Relaxed surfaces of Ti3TaN4 (Pm-3m)

Miller indices refer to the conventional cell with roughly a = 4.3 Å. A slab's termination, or an adsorbate's site, needn't be the most stable one. Unless it was free, the lattice is the bulk crystal's, which may come from another functional.

A (100) slab with N added as an adsorbate (17 N, 4 Ta and 12 Ti atoms), relaxed in RPBE with the first 16 atoms held:
33
Lattice="4.3219 4.3219 0 -4.3219 4.3219 0 0 0 21.3829" pbc="T T F"
N 0 0 6.138
N 0 4.322 6.138
N -2.161 2.161 6.16
N 2.161 2.161 6.16
Ti 0 2.161 6.317
Ti -2.161 4.322 6.317
Ti 2.161 4.322 6.317
Ti 0 6.483 6.317
Ta 0 0 8.361
Ti -2.161 2.161 8.361
N 0 2.161 8.361
Ti 2.161 2.161 8.361
N -2.161 4.322 8.361
Ta 0 4.322 8.361
N 2.161 4.322 8.361
N 0 6.483 8.361
N 0 0 10.539
Ti 0 2.073 10.499
N -2.161 2.161 10.538
N 2.161 2.161 10.538
Ti -2.249 4.322 10.499
Ti 2.249 4.322 10.499
Ti 0 6.571 10.499
N 0 4.322 10.574
Ta 0 4.322 12.55
Ti -2.161 2.161 12.556
Ti 2.161 2.161 12.556
N 0 2.196 12.715
N -2.126 4.322 12.715
N 2.126 4.322 12.715
N 0 6.448 12.715
Ta 0 0 13.238
N 0 0 14.981

A (100) slab with N added as an adsorbate (17 N, 4 Ta and 12 Ti atoms), relaxed in RPBE with the first 16 atoms held:
33
Lattice="4.3219 4.3219 0 -4.3219 4.3219 0 0 0 21.3829" pbc="T T F"
N 0 2.161 6.1
N -2.161 4.322 6.1
N 2.161 4.322 6.1
N 0 6.483 6.1
Ta 0 0 6.325
Ta 0 4.322 6.325
Ti -2.161 2.161 6.355
Ti 2.161 2.161 6.355
N 0 0 8.361
N -2.161 2.161 8.361
Ti 0 2.161 8.361
N 2.161 2.161 8.361
Ti -2.161 4.322 8.361
N 0 4.322 8.361
Ti 2.161 4.322 8.361
Ti 0 6.483 8.361
Ti -2.175 2.175 10.509
Ti 2.144 2.178 10.456
N -2.161 4.333 10.518
Ta 0.017 4.305 10.543
N -0.011 6.483 10.518
Ta -0.013 0.013 10.562
N -0.003 2.155 10.553
N 2.167 4.324 10.553
Ti -2.149 4.233 12.551
Ti 0.089 6.471 12.551
Ti -0.012 2.188 12.683
N -4.321 4.321 12.746
Ti 2.134 4.334 12.683
N -0.084 4.406 12.672
N -2.147 2.147 12.771
N -2.096 6.418 12.77
N 1.578 2.744 13.827

A (100) slab (8 N, 2 Ta and 6 Ti atoms), relaxed in r2SCAN with the first 8 atoms held:
16
Lattice="4.2803 0 0 0 4.2803 0 0 0 21.3204" pbc="T T F"
N 0 0 6.143
N 2.14 2.14 6.173
Ti 2.14 0 6.311
Ti 0 2.14 6.311
Ta 0 0 8.34
N 2.14 0 8.34
N 0 2.14 8.34
Ti 2.14 2.14 8.34
N 0 0 10.49
Ti 2.14 0 10.512
Ti 0 2.14 10.512
N 2.14 2.14 10.486
Ta 0 0 12.513
Ti 2.14 2.14 12.487
N 2.14 0 12.728
N 0 2.14 12.728

A (100) slab (8 N, 2 Ta and 6 Ti atoms), relaxed in r2SCAN with the first 8 atoms held:
16
Lattice="4.2803 0 0 0 4.2803 0 0 0 21.3204" pbc="T T F"
N 2.14 0 6.112
N 0 2.14 6.112
Ta 0 0 6.321
Ti 2.14 2.14 6.349
N 0 0 8.34
Ti 2.14 0 8.34
Ti 0 2.14 8.34
N 2.14 2.14 8.34
N 2.14 0 10.486
N 0 2.14 10.486
Ti 2.14 2.14 10.457
Ta 0 0 10.555
Ti 2.14 0 12.523
Ti 0 2.14 12.523
N 2.14 2.14 12.642
N 0 0 12.726

A (100) slab with H added as an adsorbate (1 H, 16 N, 4 Ta and 12 Ti atoms), relaxed in r2SCAN with the first 16 atoms held:
33
Lattice="4.2803 4.2803 0 -4.2803 4.2803 0 0 0 21.3204" pbc="T T F"
N 0 0 6.143
N 0 4.28 6.143
N -2.14 2.14 6.173
N 2.14 2.14 6.173
Ti 0 2.14 6.311
Ti -2.14 4.28 6.311
Ti 2.14 4.28 6.311
Ti 0 6.42 6.311
Ta 0 0 8.34
Ti -2.14 2.14 8.34
N 0 2.14 8.34
Ti 2.14 2.14 8.34
N -2.14 4.28 8.34
Ta 0 4.28 8.34
N 2.14 4.28 8.34
N 0 6.42 8.34
N 0 0 10.471
N -2.14 2.14 10.5
Ti 0 2.088 10.519
N 2.141 2.14 10.5
Ti -2.192 4.28 10.518
N 0 4.28 10.507
Ti 2.193 4.28 10.519
Ti 0 6.473 10.519
Ti -2.14 2.141 12.513
Ta 0.001 4.28 12.507
Ti -2.14 6.42 12.513
Ta 0 0 12.714
N 0 2.156 12.7
N -2.124 4.28 12.7
N 2.124 4.28 12.701
N 0 6.404 12.7
H -4.279 4.28 14.517

A (100) slab with H added as an adsorbate (1 H, 16 N, 4 Ta and 12 Ti atoms), relaxed in r2SCAN with the first 16 atoms held:
33
Lattice="4.2803 4.2803 0 -4.2803 4.2803 0 0 0 21.3204" pbc="T T F"
N 0 2.14 6.112
N -2.14 4.28 6.112
N 2.14 4.28 6.112
N 0 6.42 6.112
Ta 0 0 6.321
Ti -2.14 2.14 6.349
Ti 2.14 2.14 6.349
Ta 0 4.28 6.321
N 0 0 8.34
N -2.14 2.14 8.34
Ti 0 2.14 8.34
N 2.14 2.14 8.34
Ti -2.14 4.28 8.34
N 0 4.28 8.34
Ti 2.14 4.28 8.34
Ti 0 6.42 8.34
N 0 2.14 10.498
Ti -2.14 2.173 10.47
Ta -4.256 4.28 10.544
N -2.14 4.28 10.493
Ta -0.024 4.28 10.544
N 2.14 4.28 10.498
Ti -2.14 6.388 10.47
N 0 6.42 10.498
Ti 0 2.14 12.548
Ti 2.14 4.28 12.523
Ti 0 6.42 12.548
N 2.14 2.152 12.629
N 2.14 6.409 12.629
N 0.008 4.28 12.689
N 4.272 4.28 12.689
Ti -2.14 4.28 12.768
H -2.14 4.28 14.502

A (100) slab with OH added as an adsorbate (1 H, 16 N, 1 O, 4 Ta and 12 Ti atoms), relaxed in r2SCAN with the first 16 atoms held:
34
Lattice="4.2803 4.2803 0 -4.2803 4.2803 0 0 0 21.3204" pbc="T T F"
N 0 0 6.143
N 0 4.28 6.143
N -2.14 2.14 6.173
N 2.14 2.14 6.173
Ti 0 2.14 6.311
Ti -2.14 4.28 6.311
Ti 2.14 4.28 6.311
Ti 0 6.42 6.311
Ta 0 0 8.34
Ti -2.14 2.14 8.34
N 0 2.14 8.34
Ti 2.14 2.14 8.34
N -2.14 4.28 8.34
Ta 0 4.28 8.34
N 2.14 4.28 8.34
N 0 6.42 8.34
N -2.14 2.14 10.483
Ti -0.001 2.115 10.48
N 2.14 2.14 10.483
N -4.279 4.28 10.529
Ti -2.176 4.28 10.505
N 0.001 4.28 10.491
Ti 2.177 4.28 10.518
Ti -0.001 6.445 10.48
Ti -2.141 2.142 12.483
Ta -0.003 4.28 12.487
Ti -2.141 6.418 12.483
N -0.001 2.151 12.657
N -2.128 4.28 12.694
N 2.129 4.28 12.711
N -0.001 6.409 12.657
Ta -4.278 4.28 12.77
O -4.228 4.28 14.729
H 3.539 4.28 15.267

A (100) slab with OH added as an adsorbate (1 H, 16 N, 1 O, 4 Ta and 12 Ti atoms), relaxed in r2SCAN with the first 16 atoms held:
34
Lattice="4.2803 4.2803 0 -4.2803 4.2803 0 0 0 21.3204" pbc="T T F"
N 0 2.14 6.112
N -2.14 4.28 6.112
N 2.14 4.28 6.112
N 0 6.42 6.112
Ta 0 0 6.321
Ti -2.14 2.14 6.349
Ti 2.14 2.14 6.349
Ta 0 4.28 6.321
N 0 0 8.34
N -2.14 2.14 8.34
Ti 0 2.14 8.34
N 2.14 2.14 8.34
Ti -2.14 4.28 8.34
N 0 4.28 8.34
Ti 2.14 4.28 8.34
Ti 0 6.42 8.34
N 0.001 2.14 10.487
Ti 2.14 2.154 10.461
N -2.14 4.28 10.487
N 2.14 4.28 10.528
Ta 4.264 4.28 10.53
N 0.001 6.421 10.487
Ti 2.14 6.406 10.461
Ta 0.014 4.28 10.555
Ti 0 2.145 12.524
Ti -2.137 4.28 12.51
Ti 0 6.416 12.524
N -2.14 2.154 12.616
N -2.14 6.406 12.616
N 0.009 4.28 12.702
N 4.275 4.28 12.669
Ti 2.14 4.28 12.911
O 2.182 4.28 14.758
H 1.386 4.28 15.294

A (100) slab (16 N, 4 Ta and 12 Ti atoms), relaxed in HSE06+D4 with the first 16 atoms held:
32
Lattice="4.2803 4.2803 0 -4.2803 4.2803 0 0 0 21.3204" pbc="T T F"
N 0 0 6.143
N 0 4.28 6.143
N -2.14 2.14 6.173
N 2.14 2.14 6.173
Ti 0 2.14 6.311
Ti -2.14 4.28 6.311
Ti 2.14 4.28 6.311
Ti 0 6.42 6.311
Ta 0 0 8.34
Ti -2.14 2.14 8.34
N 0 2.14 8.34
Ti 2.14 2.14 8.34
N -2.14 4.28 8.34
Ta 0 4.28 8.34
N 2.14 4.28 8.34
N 0 6.42 8.34
N -2.14 2.14 10.444
Ti 0 2.14 10.435
N 2.14 2.14 10.444
Ti -2.14 4.28 10.435
Ti 2.14 4.28 10.435
Ti 0 6.42 10.435
N 0 0 10.453
N 0 4.28 10.453
Ta 0 0 12.446
Ti -2.14 2.14 12.405
Ti 2.14 2.14 12.405
Ta 0 4.28 12.446
N 0 2.14 12.648
N -2.14 4.28 12.648
N 2.14 4.28 12.648
N 0 6.42 12.648

A (100) slab with H added as an adsorbate (1 H, 16 N, 4 Ta and 12 Ti atoms), relaxed in HSE06+D4 with the first 16 atoms held:
33
Lattice="4.2803 4.2803 0 -4.2803 4.2803 0 0 0 21.3204" pbc="T T F"
N 0 0 6.143
N 0 4.28 6.143
N -2.14 2.14 6.173
N 2.14 2.14 6.173
Ti 0 2.14 6.311
Ti -2.14 4.28 6.311
Ti 2.14 4.28 6.311
Ti 0 6.42 6.311
Ta 0 0 8.34
Ti -2.14 2.14 8.34
N 0 2.14 8.34
Ti 2.14 2.14 8.34
N -2.14 4.28 8.34
Ta 0 4.28 8.34
N 2.14 4.28 8.34
N 0 6.42 8.34
N 0 0 10.438
Ti 0 2.08 10.432
Ti -2.2 4.28 10.432
Ti 2.2 4.28 10.433
Ti 0 6.48 10.432
N -2.14 2.14 10.455
N 2.141 2.14 10.455
N 0 4.28 10.473
Ti -2.14 2.141 12.419
Ta 0.001 4.28 12.439
Ti -2.14 6.42 12.419
Ta 0 0 12.627
N 0 2.157 12.613
N -2.122 4.28 12.612
N 2.123 4.28 12.613
N 0 6.403 12.613
H -4.279 4.28 14.437

A (100) slab with OH added as an adsorbate (1 H, 16 N, 1 O, 4 Ta and 12 Ti atoms), relaxed in HSE06+D4 with the first 16 atoms held:
34
Lattice="4.2803 4.2803 0 -4.2803 4.2803 0 0 0 21.3204" pbc="T T F"
N 0 0 6.143
N 0 4.28 6.143
N -2.14 2.14 6.173
N 2.14 2.14 6.173
Ti 0 2.14 6.311
Ti -2.14 4.28 6.311
Ti 2.14 4.28 6.311
Ti 0 6.42 6.311
Ta 0 0 8.34
Ti -2.14 2.14 8.34
N 0 2.14 8.34
Ti 2.14 2.14 8.34
N -2.14 4.28 8.34
Ta 0 4.28 8.34
N 2.14 4.28 8.34
N 0 6.42 8.34
N -2.139 2.141 10.44
Ti 0 2.121 10.403
Ti -2.175 4.28 10.413
Ti 2.171 4.28 10.426
N -2.139 6.42 10.44
Ti 0 6.44 10.403
N -0.001 4.28 10.452
N 4.279 4.28 10.497
Ti -2.139 2.14 12.393
Ti 2.141 2.141 12.393
Ta 0 4.28 12.417
N 0.001 2.151 12.574
N -2.128 4.28 12.598
N 2.128 4.28 12.622
N 0.001 6.409 12.574
Ta -4.278 4.28 12.68
O -4.219 4.28 14.634
H 3.576 4.28 15.206
